Relaxed structures: Fm-3m ZrN(100) on P-3m1 Ag2BaS2(0001)

5 cells of ZrN(100) on 3 of Ag2BaS2(0001), with [001] along [11-20]; the film is strained by −1.2% and −5.0% in the plane and +1.1% along its normal. The learned potential PET-MAD placed the film on the substrate, for up to three pairs of terminations. DFT then relaxed up to 6 Å on each side of the interface, with the rest of the substrate held and the rest of the film rigid, and the same atoms of each slab alone.

The interface (24 Ag, 12 Ba, 30 N, 24 S and 30 Zr atoms), relaxed in r2SCAN+rVV10:
120
Lattice="4.3526 0 0 -2.1763 11.3084 0 0 0 56" pbc="T T F"
Ag 2.178 1.255 7.554
Ag 0.002 5.025 7.554
Ag 2.178 8.794 7.554
S 0.001 2.513 8.026
S 2.178 6.282 8.026
S 0.001 10.052 8.026
Ba 0.002 0 9.955
Ba 2.179 3.77 9.955
Ba 0.002 7.539 9.955
S 2.179 1.255 11.798
S 0.003 5.025 11.798
S 2.179 8.794 11.798
Ag 0 2.513 12.682
Ag 2.176 6.282 12.682
Ag 0 10.052 12.682
Ag 2.176 1.256 14.462
Ag 0 5.026 14.462
Ag 2.176 8.795 14.462
S 0 2.513 15.33
S 2.176 6.282 15.33
S 0 10.052 15.33
Ba 0 0 17.174
Ba 2.176 3.769 17.174
Ba 0 7.539 17.174
S 2.176 1.256 19.017
S 0 5.026 19.017
S 2.176 8.795 19.017
Ag 0 2.513 19.885
Ag 2.176 6.282 19.885
Ag 0 10.052 19.885
Ag 2.176 1.256 21.665
Ag 0 5.026 21.665
Ag 2.176 8.795 21.665
S 0 2.513 22.533
S 2.176 6.282 22.533
S 0 10.052 22.533
Ba 0 0 24.377
Ba 2.176 3.769 24.377
Ba 0 7.539 24.377
S 2.176 1.256 26.22
S 0 5.026 26.22
S 2.176 8.795 26.22
Ag 0 2.513 27.088
Ag 2.176 6.282 27.088
Ag 0 10.052 27.088
Ag 2.176 1.256 28.868
Ag 0 5.026 28.868
Ag 2.176 8.795 28.868
S 0 2.519 29.765
S 2.177 6.264 29.776
S 0 10.053 29.757
Ba 0 0.001 31.56
Ba 2.178 3.739 31.61
Ba 0.003 7.551 31.553
S 2.181 8.848 33.444
S 2.178 1.22 33.593
S 0.007 4.921 33.676
Ag 2.184 6.328 33.908
Ag 0.001 2.38 34.155
Ag 0.003 10.015 34.225
N 0.007 1.592 36.62
N 0.007 10.63 36.632
Zr 2.182 1.605 36.65
Zr 0.005 3.927 36.7
N 2.182 3.881 36.702
Zr 2.183 10.627 36.745
N 0.005 6.136 36.754
Zr 2.18 6.116 36.824
Zr 0.007 8.345 36.772
N 2.182 8.375 36.781
N 2.182 1.609 38.947
Zr 0.007 1.604 38.988
N 0.006 3.849 38.979
Zr 2.182 3.844 39.041
N 2.181 6.126 39.025
N 0.007 8.388 38.988
N 2.183 10.647 38.997
Zr 0.006 10.667 39.009
Zr 0.005 6.109 39.059
Zr 2.182 8.393 39.067
N 0.006 1.601 41.352
Zr 2.182 1.601 41.352
Zr 0.006 3.862 41.352
N 2.182 3.862 41.352
N 0.006 6.124 41.352
Zr 2.182 6.124 41.352
Zr 0.006 8.386 41.352
N 2.182 8.386 41.352
N 0.006 10.648 41.352
Zr 2.182 10.648 41.352
Zr 0.006 1.601 43.669
N 2.182 1.601 43.669
N 0.006 3.862 43.669
Zr 2.182 3.862 43.669
Zr 0.006 6.124 43.669
N 2.182 6.124 43.669
N 0.006 8.386 43.669
Zr 2.182 8.386 43.669
Zr 0.006 10.648 43.669
N 2.182 10.648 43.669
N 0.005 1.599 46.001
Zr 2.18 1.599 45.965
Zr 0.004 3.86 45.965
N 2.182 3.86 46.001
N 0.005 6.122 46.001
Zr 2.18 6.122 45.965
Zr 0.004 8.384 45.965
N 2.182 8.384 46.001
N 0.005 10.645 46.001
Zr 2.18 10.645 45.965
Zr 0.005 1.6 48.18
Zr 2.181 3.861 48.18
Zr 0.005 6.123 48.18
Zr 2.181 8.385 48.18
Zr 0.005 10.646 48.18
N 2.182 1.6 48.416
N 0.006 3.861 48.416
N 2.182 6.123 48.416
N 0.006 8.385 48.416
N 2.182 10.647 48.416

The strained slab of Fm-3m ZrN(100) alone (30 N and 30 Zr atoms), relaxed in r2SCAN+rVV10:
60
Lattice="4.3526 0 0 -2.1763 11.3084 0 0 0 25.6" pbc="T T F"
N 0.007 1.585 6.909
N 2.183 3.847 6.909
N 0.007 6.109 6.909
N 2.183 8.37 6.909
N 0.007 10.632 6.909
Zr 2.183 1.585 7.093
Zr 0.007 3.847 7.093
Zr 2.184 6.109 7.093
Zr 0.007 8.37 7.093
Zr 2.184 10.632 7.093
Zr 0.007 1.585 9.312
N 2.183 1.585 9.318
N 0.007 3.847 9.318
Zr 2.183 3.847 9.312
Zr 0.007 6.109 9.312
N 2.184 6.108 9.318
N 0.007 8.37 9.318
Zr 2.183 8.37 9.312
Zr 0.007 10.632 9.312
N 2.184 10.632 9.318
N 0.007 1.585 11.642
Zr 2.183 1.585 11.642
Zr 0.007 3.847 11.642
N 2.183 3.847 11.642
N 0.007 6.108 11.642
Zr 2.183 6.108 11.642
Zr 0.007 8.37 11.642
N 2.183 8.37 11.642
N 0.007 10.632 11.642
Zr 2.183 10.632 11.642
Zr 0.007 1.585 13.958
N 2.183 1.585 13.958
N 0.007 3.847 13.958
Zr 2.183 3.847 13.958
Zr 0.007 6.108 13.958
N 2.183 6.108 13.958
N 0.007 8.37 13.958
Zr 2.183 8.37 13.958
Zr 0.007 10.632 13.958
N 2.183 10.632 13.958
N 0.007 1.583 16.29
Zr 2.182 1.583 16.254
Zr 0.005 3.845 16.254
N 2.183 3.845 16.29
N 0.006 6.106 16.29
Zr 2.182 6.106 16.254
Zr 0.005 8.368 16.254
N 2.183 8.368 16.29
N 0.007 10.63 16.29
Zr 2.182 10.63 16.254
Zr 0.006 1.584 18.469
Zr 2.183 3.846 18.469
Zr 0.006 6.107 18.469
Zr 2.183 8.369 18.469
Zr 0.006 10.631 18.469
N 2.184 1.584 18.705
N 0.007 3.846 18.705
N 2.183 6.108 18.705
N 0.007 8.369 18.705
N 2.184 10.631 18.705
